Relaxed structures from a DFT study of the reaction InCH3(g) → InCH3* (adsorption of a growth species) on H-covered AlN(0001)-2×2 with N adatoms

They can include metastable forms and reference structures, such as a clean host or a free molecule. Learned potentials proposed many of the starting structures, and made any amorphous part.

A molecule (1 C, 3 H and 1 In atoms), relaxed in r2SCAN+rVV10:
5
pbc="F F F"
In 0.006 -0.003 2.026
C -0.001 0 -0.208
H 0.01 1.021 -0.605
H 0.876 -0.519 -0.609
H -0.891 -0.499 -0.604

A slab (48 Al, 3 B, 1 C, 9 F, 18 H, 1 In and 51 N atoms), relaxed in r2SCAN+rVV10 with the first 45 atoms held:
131
Lattice="10.7519 0 0 -5.3759 9.3114 0 0 0 27.5" pbc="T T F"
F 3.006 1.156 6
F 8.248 2.026 6
F -0.502 3.026 6
F -2.37 4.259 6
F 2.872 5.129 6
F 4.874 6.13 6
F 3.006 7.363 6
F -2.504 8.233 6
F -0.502 9.234 6
B 3.584 0 6.457
B -1.792 3.104 6.457
B 3.584 6.208 6.457
H 8.96 0 6.987
H 0.896 1.552 6.987
H 6.272 1.552 6.987
H 3.584 3.104 6.987
H 0.896 4.656 6.987
H 6.272 4.656 6.987
H -1.792 6.208 6.987
H -4.48 7.76 6.987
H 0.896 7.76 6.987
N 3.584 0 7.997
N 8.96 0 7.997
N 0.896 1.552 7.997
N 6.272 1.552 7.997
N -1.792 3.104 7.997
N 3.584 3.104 7.997
N 0.896 4.656 7.997
N 6.272 4.656 7.997
N -1.792 6.208 7.997
N 3.584 6.208 7.997
N -4.48 7.76 7.997
N 0.896 7.76 7.997
Al 1.792 0 8.585
Al 7.168 0 8.585
Al -0.896 1.552 8.585
Al 4.48 1.552 8.585
Al 1.792 3.104 8.585
Al 7.168 3.104 8.585
Al -0.896 4.656 8.585
Al 4.48 4.656 8.585
Al -3.584 6.208 8.585
Al 1.792 6.208 8.585
Al -0.896 7.76 8.585
Al 4.48 7.76 8.585
N 1.79 0 10.478
N 7.173 0 10.471
N 9.86 1.541 10.473
N 4.48 1.56 10.463
N 1.793 3.114 10.468
N 7.161 3.091 10.465
N 4.471 4.649 10.477
N -0.89 4.663 10.465
N -3.582 6.22 10.458
N 1.786 6.196 10.475
N -0.892 7.758 10.473
N 4.481 7.766 10.463
Al 6.274 4.654 11.046
Al 3.593 0.011 11.088
Al 6.255 1.546 11.097
Al 0.901 1.56 11.082
Al -1.786 3.107 11.068
Al 3.584 3.089 11.108
Al 0.884 4.657 11.121
Al -1.784 6.205 11.087
Al 3.583 6.222 11.089
Al 0.901 7.748 11.082
Al 6.255 7.769 11.097
Al 3.595 9.301 11.107
N 0.912 1.577 12.943
N 6.285 4.658 12.888
N 0.912 7.739 12.943
N 3.604 0.019 12.987
N 6.242 1.535 12.981
N -1.788 3.108 12.951
N 3.588 3.078 13
N 0.865 4.655 13.023
N -1.79 6.206 12.963
N 3.59 6.235 12.989
N 6.242 7.776 12.981
N 3.603 9.294 12.997
Al 1.793 0.022 13.546
Al -0.874 1.559 13.547
Al 7.156 3.104 13.508
Al 4.506 4.658 13.502
Al 7.154 6.209 13.515
Al -0.874 7.758 13.548
Al 1.795 3.112 13.617
Al 1.797 6.201 13.61
Al 1.791 9.292 13.552
Al 4.483 1.549 13.716
Al -0.948 4.655 13.66
Al 4.483 7.761 13.716
N 7.131 3.106 15.343
N 4.559 4.658 15.318
N 7.13 6.207 15.349
N 1.792 0.052 15.388
N -0.835 1.566 15.397
N -0.834 7.749 15.399
N 1.79 9.261 15.393
N 1.798 3.142 15.504
N 1.8 6.172 15.498
N -1.041 4.657 15.642
N 4.492 1.547 15.83
N 4.492 7.768 15.828
Al 6.302 4.655 15.962
Al 8.882 0.168 16.149
Al 6.457 1.539 16.135
Al 0.922 1.566 16.061
Al 8.835 2.944 16.099
Al 0.803 4.658 16.113
Al -1.916 6.371 16.1
Al 0.924 7.744 16.06
Al -4.294 7.777 16.134
Al 3.577 3.3 16.173
Al 3.578 6.016 16.171
Al -1.87 9.148 16.15
N 8.059 1.566 17.316
N -2.692 7.751 17.316
N 3.341 4.661 17.607
H 6.386 4.651 17.593
H 0.934 1.492 17.694
H 0.943 7.803 17.696
H 8.065 1.591 18.328
H 4.119 4.662 18.268
H -2.687 7.727 18.329
In 1.376 4.688 18.683
C 1.889 4.7 20.78
H 2.763 5.335 20.938
H 2.144 3.683 21.085
H 1.071 5.054 21.405

A slab (48 Al, 3 B, 1 C, 9 F, 18 H, 1 In and 51 N atoms), relaxed in r2SCAN+rVV10 with the first 45 atoms held:
131
Lattice="10.7519 0 0 -5.3759 9.3114 0 0 0 27.5" pbc="T T F"
F 3.006 1.156 6
F 8.248 2.026 6
F -0.502 3.026 6
F -2.37 4.259 6
F 2.872 5.129 6
F 4.874 6.13 6
F 3.006 7.363 6
F -2.504 8.233 6
F -0.502 9.234 6
B 3.584 0 6.457
B -1.792 3.104 6.457
B 3.584 6.208 6.457
H 8.96 0 6.987
H 0.896 1.552 6.987
H 6.272 1.552 6.987
H 3.584 3.104 6.987
H 0.896 4.656 6.987
H 6.272 4.656 6.987
H -1.792 6.208 6.987
H -4.48 7.76 6.987
H 0.896 7.76 6.987
N 3.584 0 7.997
N 8.96 0 7.997
N 0.896 1.552 7.997
N 6.272 1.552 7.997
N -1.792 3.104 7.997
N 3.584 3.104 7.997
N 0.896 4.656 7.997
N 6.272 4.656 7.997
N -1.792 6.208 7.997
N 3.584 6.208 7.997
N -4.48 7.76 7.997
N 0.896 7.76 7.997
Al 1.792 0 8.585
Al 7.168 0 8.585
Al -0.896 1.552 8.585
Al 4.48 1.552 8.585
Al 1.792 3.104 8.585
Al 7.168 3.104 8.585
Al -0.896 4.656 8.585
Al 4.48 4.656 8.585
Al -3.584 6.208 8.585
Al 1.792 6.208 8.585
Al -0.896 7.76 8.585
Al 4.48 7.76 8.585
N 7.178 0.007 10.458
N -0.894 1.55 10.478
N 4.483 1.561 10.465
N 1.8 3.11 10.468
N 7.164 3.106 10.473
N 4.474 4.645 10.475
N -0.89 4.66 10.463
N -3.587 6.212 10.471
N 1.791 6.196 10.477
N -0.903 7.748 10.465
N 4.485 7.763 10.463
N -3.596 9.309 10.473
Al 0.894 7.76 11.046
Al 3.584 0.007 11.068
Al 0.901 1.56 11.082
Al 6.265 1.557 11.087
Al -1.787 3.117 11.088
Al 3.591 3.095 11.121
Al 0.883 4.649 11.108
Al 6.26 4.655 11.082
Al -1.789 6.19 11.097
Al 3.597 6.214 11.089
Al 6.257 7.764 11.108
Al 3.601 9.302 11.097
N 0.91 1.578 12.943
N 6.246 4.659 12.943
N 0.892 7.772 12.888
N 3.585 0.006 12.952
N 6.269 1.553 12.962
N -1.785 3.131 12.987
N 3.599 3.077 13.023
N 0.871 4.647 12.999
N -1.792 6.174 12.981
N 3.605 6.226 12.99
N 6.247 7.767 12.998
N 3.613 9.294 12.982
Al 1.787 0.023 13.548
Al -0.878 1.563 13.546
Al 7.155 3.122 13.548
Al 1.781 6.231 13.503
Al -0.89 7.75 13.509
Al 1.8 9.3 13.515
Al 1.797 3.111 13.615
Al 4.472 4.657 13.612
Al 7.151 6.197 13.552
Al 4.505 1.507 13.66
Al -0.9 4.657 13.716
Al 4.48 7.762 13.717
N 1.755 6.277 15.318
N -0.875 7.729 15.344
N 1.81 9.278 15.349
N 1.773 0.061 15.399
N -0.85 1.577 15.389
N 7.128 3.152 15.398
N 7.125 6.181 15.393
N 1.822 3.129 15.502
N 4.446 4.643 15.501
N 4.554 1.427 15.643
N -0.907 4.664 15.828
N 4.481 7.773 15.83
Al 0.881 7.786 15.963
Al 8.882 0.169 16.135
Al 6.476 1.526 16.1
Al 0.896 1.584 16.06
Al 3.631 3.024 16.113
Al 6.247 4.671 16.062
Al -1.897 6.362 16.135
Al -1.868 9.124 16.101
Al 8.857 2.954 16.15
Al 1.067 4.748 16.171
Al 3.421 6.104 16.175
Al -4.296 7.776 16.15
N 8.059 1.544 17.316
N -2.673 7.763 17.316
N 2.36 5.221 17.608
H 0.835 7.856 17.593
H 0.833 1.569 17.695
H 6.296 4.714 17.696
H 8.034 1.537 18.329
H 1.97 5.894 18.268
H -2.655 7.779 18.329
In 3.316 3.504 18.684
C 3.034 3.934 20.782
H 2.068 4.42 20.926
H 3.817 4.62 21.112
H 3.079 3.036 21.396

A slab (48 Al, 3 B, 1 C, 9 F, 18 H, 1 In and 51 N atoms), relaxed in r2SCAN+rVV10 with the first 45 atoms held:
131
Lattice="10.7519 0 0 -5.3759 9.3114 0 0 0 27.5" pbc="T T F"
F 3.006 1.156 6
F 8.248 2.026 6
F -0.502 3.026 6
F -2.37 4.259 6
F 2.872 5.129 6
F 4.874 6.13 6
F 3.006 7.363 6
F -2.504 8.233 6
F -0.502 9.234 6
B 3.584 0 6.457
B -1.792 3.104 6.457
B 3.584 6.208 6.457
H 8.96 0 6.987
H 0.896 1.552 6.987
H 6.272 1.552 6.987
H 3.584 3.104 6.987
H 0.896 4.656 6.987
H 6.272 4.656 6.987
H -1.792 6.208 6.987
H -4.48 7.76 6.987
H 0.896 7.76 6.987
N 3.584 0 7.997
N 8.96 0 7.997
N 0.896 1.552 7.997
N 6.272 1.552 7.997
N -1.792 3.104 7.997
N 3.584 3.104 7.997
N 0.896 4.656 7.997
N 6.272 4.656 7.997
N -1.792 6.208 7.997
N 3.584 6.208 7.997
N -4.48 7.76 7.997
N 0.896 7.76 7.997
Al 1.792 0 8.585
Al 7.168 0 8.585
Al -0.896 1.552 8.585
Al 4.48 1.552 8.585
Al 1.792 3.104 8.585
Al 7.168 3.104 8.585
Al -0.896 4.656 8.585
Al 4.48 4.656 8.585
Al -3.584 6.208 8.585
Al 1.792 6.208 8.585
Al -0.896 7.76 8.585
Al 4.48 7.76 8.585
N 7.164 0.002 10.467
N 4.485 1.561 10.463
N 9.849 1.55 10.465
N 1.797 3.115 10.47
N 7.158 3.099 10.477
N -0.89 4.665 10.464
N 4.474 4.653 10.476
N -3.58 6.205 10.466
N 1.793 6.201 10.475
N -0.894 7.747 10.478
N 4.483 7.765 10.466
N -3.582 9.303 10.465
Al 0.894 1.548 11.046
Al 3.598 0.009 11.077
Al 6.257 1.551 11.106
Al -1.79 3.122 11.078
Al 3.598 3.097 11.106
Al 0.883 4.666 11.109
Al 6.261 4.654 11.081
Al -1.786 6.194 11.109
Al 3.588 6.217 11.102
Al 0.901 7.748 11.082
Al 6.266 7.757 11.088
Al 3.586 9.305 11.086
N 0.892 1.544 12.888
N 6.247 4.656 12.942
N 0.91 7.736 12.944
N 3.614 0.018 12.97
N 6.249 1.545 12.996
N -1.79 3.14 12.972
N 3.602 3.084 12.996
N 0.873 4.666 13.002
N -1.788 6.18 13
N 3.598 6.237 13.012
N 6.269 7.756 12.964
N 3.585 9.308 12.96
Al 1.801 0.012 13.51
Al -0.89 1.566 13.508
Al 1.779 3.082 13.508
Al 7.154 3.117 13.547
Al -0.878 7.752 13.545
Al 4.47 4.658 13.601
Al 1.799 6.204 13.617
Al 7.153 6.189 13.558
Al 1.786 9.291 13.551
Al 4.481 1.545 13.712
Al -0.897 4.653 13.719
Al 4.504 7.804 13.659
N 1.811 0.034 15.346
N -0.875 1.587 15.343
N 1.752 3.037 15.322
N 7.128 3.135 15.393
N 7.125 6.157 15.41
N -0.851 7.735 15.387
N 1.774 9.255 15.398
N 4.441 4.667 15.482
N 1.826 6.19 15.511
N 4.552 7.889 15.641
N 4.484 1.536 15.82
N -0.9 4.65 15.839
Al 0.88 1.526 15.963
Al 8.884 0.193 16.098
Al 6.458 1.539 16.148
Al 8.859 2.954 16.138
Al 6.233 4.637 16.054
Al 3.636 6.289 16.111
Al 0.894 7.737 16.065
Al -4.278 7.789 16.105
Al -1.869 9.143 16.133
Al 3.429 3.197 16.158
Al 1.084 4.567 16.187
Al -1.892 6.359 16.153
N 8.078 1.555 17.316
N -2.693 7.772 17.317
H 0.831 1.453 17.593
N 2.408 4.075 17.607
H 6.2 4.575 17.699
H 0.81 7.788 17.693
H 8.091 1.535 18.329
H 2.026 3.399 18.27
H -2.711 7.785 18.33
In 3.616 5.643 18.664
C 3.707 5.006 20.727
H 3.621 3.919 20.775
H 4.643 5.31 21.193
H 2.881 5.445 21.289

A slab (48 Al, 3 B, 1 C, 9 F, 18 H, 1 In and 51 N atoms), relaxed in r2SCAN+rVV10 with the first 45 atoms held:
131
Lattice="10.7519 0 0 -5.3759 9.3114 0 0 0 27.5" pbc="T T F"
F 3.006 1.156 6
F 8.248 2.026 6
F -0.502 3.026 6
F -2.37 4.259 6
F 2.872 5.129 6
F 4.874 6.13 6
F 3.006 7.363 6
F -2.504 8.233 6
F -0.502 9.234 6
B 3.584 0 6.457
B -1.792 3.104 6.457
B 3.584 6.208 6.457
H 8.96 0 6.987
H 0.896 1.552 6.987
H 6.272 1.552 6.987
H 3.584 3.104 6.987
H 0.896 4.656 6.987
H 6.272 4.656 6.987
H -1.792 6.208 6.987
H -4.48 7.76 6.987
H 0.896 7.76 6.987
N 3.584 0 7.997
N 8.96 0 7.997
N 0.896 1.552 7.997
N 6.272 1.552 7.997
N -1.792 3.104 7.997
N 3.584 3.104 7.997
N 0.896 4.656 7.997
N 6.272 4.656 7.997
N -1.792 6.208 7.997
N 3.584 6.208 7.997
N -4.48 7.76 7.997
N 0.896 7.76 7.997
Al 1.792 0 8.585
Al 7.168 0 8.585
Al -0.896 1.552 8.585
Al 4.48 1.552 8.585
Al 1.792 3.104 8.585
Al 7.168 3.104 8.585
Al -0.896 4.656 8.585
Al 4.48 4.656 8.585
Al -3.584 6.208 8.585
Al 1.792 6.208 8.585
Al -0.896 7.76 8.585
Al 4.48 7.76 8.585
N 7.173 0.011 10.47
N 9.85 1.55 10.476
N 4.486 1.561 10.463
N 1.796 3.101 10.466
N 7.169 3.097 10.475
N 4.482 4.644 10.478
N -0.893 4.661 10.466
N 1.794 6.199 10.465
N 7.164 6.209 10.466
N -0.903 7.758 10.465
N 4.485 7.769 10.463
N -3.594 9.307 10.477
Al 0.894 7.756 11.046
Al 3.586 0.018 11.078
Al 0.885 1.55 11.081
Al 6.259 1.562 11.109
Al -1.788 3.113 11.102
Al 3.59 3.09 11.108
Al 6.277 4.644 11.082
Al 0.89 4.653 11.088
Al -1.79 6.201 11.087
Al 3.598 6.217 11.077
Al 6.257 7.759 11.107
Al 3.598 9.304 11.107
N 0.871 1.552 12.942
N 6.286 4.633 12.944
N 0.892 7.751 12.888
N 3.586 0.036 12.971
N 6.248 1.561 13.001
N -1.777 3.133 13.012
N 3.588 3.077 12.999
N 0.893 4.653 12.963
N -1.791 6.204 12.961
N 3.614 6.226 12.97
N 6.248 7.752 12.996
N 3.602 9.292 12.997
Al 1.778 0.013 13.547
Al 4.498 4.648 13.545
Al 1.802 6.22 13.51
Al -0.89 7.774 13.508
Al 1.779 9.29 13.509
Al 9.847 1.555 13.604
Al 1.777 3.086 13.557
Al 7.175 3.099 13.616
Al 7.161 6.186 13.552
Al 4.478 1.549 13.718
Al -0.871 4.7 13.659
Al 4.481 7.753 13.713
N 1.811 6.242 15.345
N -0.876 7.795 15.343
N 1.752 9.244 15.323
N 1.752 0.031 15.392
N 1.75 3.054 15.408
N 4.525 4.632 15.386
N 7.15 6.15 15.399
N 9.817 1.564 15.487
N 7.201 3.084 15.508
N -0.824 4.784 15.641
N 4.474 1.547 15.836
N 4.483 7.745 15.823
Al 0.88 7.733 15.963
Al 0.861 1.534 16.057
Al -1.741 3.184 16.112
Al 6.27 4.631 16.064
Al 1.099 4.685 16.104
Al 3.507 6.04 16.133
Al -1.868 6.399 16.098
Al -4.295 7.746 16.149
Al -1.894 9.162 16.137
Al 8.803 0.096 16.163
Al 6.456 1.464 16.184
Al 3.484 3.256 16.152
N 2.684 4.669 17.317
N -2.674 7.762 17.316
N 7.772 0.976 17.608
H 0.83 7.654 17.593
H 0.857 1.469 17.699
H 6.187 4.674 17.693
H 7.39 0.303 18.273
H 2.664 4.681 18.329
H -2.658 7.741 18.329
In 8.918 2.584 18.674
H 9.088 0.933 20.834
C 8.878 2.001 20.754
H 7.879 2.187 21.154
H -1.15 2.551 21.353

A slab (48 Al, 3 B, 1 C, 9 F, 18 H, 1 In and 51 N atoms), relaxed in r2SCAN+rVV10 with the first 45 atoms held:
131
Lattice="10.7519 0 0 -5.3759 9.3114 0 0 0 27.5" pbc="T T F"
F 3.006 1.156 6
F 8.248 2.026 6
F -0.502 3.026 6
F -2.37 4.259 6
F 2.872 5.129 6
F 4.874 6.13 6
F 3.006 7.363 6
F -2.504 8.233 6
F -0.502 9.234 6
B 3.584 0 6.457
B -1.792 3.104 6.457
B 3.584 6.208 6.457
H 8.96 0 6.987
H 0.896 1.552 6.987
H 6.272 1.552 6.987
H 3.584 3.104 6.987
H 0.896 4.656 6.987
H 6.272 4.656 6.987
H -1.792 6.208 6.987
H -4.48 7.76 6.987
H 0.896 7.76 6.987
N 3.584 0 7.997
N 8.96 0 7.997
N 0.896 1.552 7.997
N 6.272 1.552 7.997
N -1.792 3.104 7.997
N 3.584 3.104 7.997
N 0.896 4.656 7.997
N 6.272 4.656 7.997
N -1.792 6.208 7.997
N 3.584 6.208 7.997
N -4.48 7.76 7.997
N 0.896 7.76 7.997
Al 1.792 0 8.585
Al 7.168 0 8.585
Al -0.896 1.552 8.585
Al 4.48 1.552 8.585
Al 1.792 3.104 8.585
Al 7.168 3.104 8.585
Al -0.896 4.656 8.585
Al 4.48 4.656 8.585
Al -3.584 6.208 8.585
Al 1.792 6.208 8.585
Al -0.896 7.76 8.585
Al 4.48 7.76 8.585
N 7.164 0.002 10.467
N 4.485 1.562 10.463
N 9.849 1.55 10.465
N 1.798 3.115 10.47
N 7.158 3.099 10.477
N -0.89 4.665 10.464
N 4.474 4.653 10.476
N -3.58 6.205 10.466
N 1.793 6.201 10.475
N -0.894 7.748 10.478
N 4.483 7.765 10.466
N -3.582 9.303 10.465
Al 0.894 1.548 11.046
Al 3.598 0.01 11.077
Al 6.257 1.551 11.107
Al -1.791 3.122 11.078
Al 3.599 3.097 11.107
Al 0.883 4.666 11.109
Al 6.261 4.654 11.082
Al -1.786 6.194 11.108
Al 3.588 6.217 11.102
Al 0.901 7.748 11.082
Al 6.265 7.757 11.088
Al 3.586 9.305 11.087
N 0.892 1.544 12.888
N 6.246 4.656 12.943
N 0.91 7.736 12.944
N 3.614 0.018 12.97
N 6.248 1.544 12.997
N -1.79 3.14 12.971
N 3.602 3.085 12.998
N 0.872 4.665 13.001
N -1.788 6.181 12.999
N 3.599 6.237 13.013
N 6.269 7.757 12.963
N 3.585 9.308 12.961
Al 1.802 0.012 13.509
Al -0.889 1.567 13.507
Al 1.779 3.082 13.509
Al 7.154 3.116 13.548
Al -0.878 7.752 13.545
Al 4.471 4.658 13.605
Al 1.799 6.203 13.615
Al 7.153 6.19 13.557
Al 1.785 9.29 13.552
Al 4.481 1.546 13.713
Al -0.898 4.653 13.718
Al 4.505 7.803 13.659
N 1.811 0.035 15.345
N -0.875 1.588 15.342
N 1.753 3.036 15.323
N 7.128 3.134 15.392
N 7.125 6.158 15.408
N -0.851 7.736 15.386
N 1.774 9.254 15.399
N 4.442 4.668 15.489
N 1.825 6.188 15.507
N 4.552 7.888 15.642
N 4.483 1.538 15.824
N -0.902 4.651 15.835
Al 0.88 1.526 15.962
Al 8.884 0.193 16.097
Al 6.457 1.538 16.15
Al 8.858 2.954 16.137
Al 6.237 4.638 16.058
Al 3.635 6.29 16.112
Al 0.894 7.734 16.063
Al -4.277 7.789 16.104
Al -1.869 9.144 16.133
Al 3.426 3.201 16.164
Al 1.078 4.568 16.182
Al -1.893 6.36 16.152
N 8.08 1.553 17.315
N -2.693 7.773 17.317
H 0.828 1.447 17.592
N 2.389 4.08 17.61
H 6.241 4.577 17.699
H 0.812 7.774 17.692
H 8.102 1.529 18.328
H 2.002 3.403 18.268
H -2.713 7.784 18.329
In 3.514 5.701 18.677
C 3.465 5.152 20.767
H 3.813 4.124 20.883
H 2.435 5.21 21.127
H 4.085 5.806 21.377

A slab (48 Al, 3 B, 1 C, 9 F, 18 H, 1 In and 51 N atoms), relaxed in r2SCAN+rVV10 with the first 45 atoms held:
131
Lattice="10.7519 0 0 -5.3759 9.3114 0 0 0 27.5" pbc="T T F"
F 3.006 1.156 6
F 8.248 2.026 6
F -0.502 3.026 6
F -2.37 4.259 6
F 2.872 5.129 6
F 4.874 6.13 6
F 3.006 7.363 6
F -2.504 8.233 6
F -0.502 9.234 6
B 3.584 0 6.457
B -1.792 3.104 6.457
B 3.584 6.208 6.457
H 8.96 0 6.987
H 0.896 1.552 6.987
H 6.272 1.552 6.987
H 3.584 3.104 6.987
H 0.896 4.656 6.987
H 6.272 4.656 6.987
H -1.792 6.208 6.987
H -4.48 7.76 6.987
H 0.896 7.76 6.987
N 3.584 0 7.997
N 8.96 0 7.997
N 0.896 1.552 7.997
N 6.272 1.552 7.997
N -1.792 3.104 7.997
N 3.584 3.104 7.997
N 0.896 4.656 7.997
N 6.272 4.656 7.997
N -1.792 6.208 7.997
N 3.584 6.208 7.997
N -4.48 7.76 7.997
N 0.896 7.76 7.997
Al 1.792 0 8.585
Al 7.168 0 8.585
Al -0.896 1.552 8.585
Al 4.48 1.552 8.585
Al 1.792 3.104 8.585
Al 7.168 3.104 8.585
Al -0.896 4.656 8.585
Al 4.48 4.656 8.585
Al -3.584 6.208 8.585
Al 1.792 6.208 8.585
Al -0.896 7.76 8.585
Al 4.48 7.76 8.585
N 7.17 0.012 10.458
N -0.892 1.55 10.473
N 4.481 1.558 10.463
N 1.797 3.104 10.47
N 7.166 3.104 10.478
N 4.484 4.645 10.473
N -0.896 4.663 10.463
N -3.583 6.218 10.468
N 1.785 6.195 10.465
N -0.905 7.753 10.477
N 4.485 7.767 10.466
N -3.59 9.3 10.476
Al 0.898 7.758 11.046
Al 3.583 0.015 11.088
Al 0.901 1.541 11.082
Al 6.255 1.561 11.097
Al -1.782 3.115 11.089
Al 3.594 3.093 11.107
Al 0.878 4.649 11.097
Al 6.277 4.664 11.082
Al -1.792 6.193 11.108
Al 3.589 6.211 11.067
Al 6.26 7.76 11.121
Al 3.592 9.309 11.088
N 0.912 1.532 12.943
N 6.288 4.681 12.943
N 0.909 7.762 12.888
N 3.591 0.028 12.988
N 6.243 1.568 12.981
N -1.771 3.123 12.988
N 3.602 3.087 12.996
N 0.866 4.639 12.982
N -1.789 6.182 13
N 3.587 6.212 12.95
N 6.241 7.758 13.022
N 3.587 9.31 12.964
Al 7.155 0.001 13.516
Al 7.17 3.126 13.545
Al 4.502 4.663 13.545
Al 1.78 6.209 13.507
Al -0.87 7.762 13.502
Al -0.873 1.55 13.551
Al 1.79 3.084 13.553
Al -3.582 6.215 13.62
Al -3.578 9.305 13.606
Al 4.483 1.555 13.714
Al -0.894 4.654 13.717
Al 4.428 7.758 13.659
N 1.754 6.211 15.342
N -0.818 7.761 15.317
N -0.832 1.542 15.403
N 1.788 3.054 15.396
N 7.169 3.156 15.387
N 4.54 4.67 15.394
N 1.754 9.31 15.35
N -3.581 6.246 15.51
N -3.573 9.274 15.491
N 4.335 7.759 15.642
N 4.493 1.563 15.825
N -0.886 4.654 15.834
Al 0.925 7.759 15.963
Al 8.837 0.163 16.103
Al 0.928 1.532 16.059
Al 6.458 1.571 16.133
Al 3.506 3.273 16.149
Al 1.08 4.644 16.136
Al 6.295 4.667 16.062
Al 3.458 6.047 16.096
Al 6.179 7.764 16.113
Al 8.881 2.942 16.151
Al -1.803 6.41 16.179
Al -1.795 9.126 16.165
N 8.059 1.544 17.317
N 2.683 4.672 17.315
N -2.035 7.788 17.607
H 1.007 7.75 17.594
H 0.965 1.566 17.699
H 6.294 4.573 17.692
H 8.06 1.523 18.329
H 2.693 4.701 18.328
H -1.256 7.791 18.266
In -3.999 7.931 18.678
C -3.476 8.132 20.764
H -2.826 9 20.887
H -2.923 7.245 21.081
H -4.349 8.25 21.403
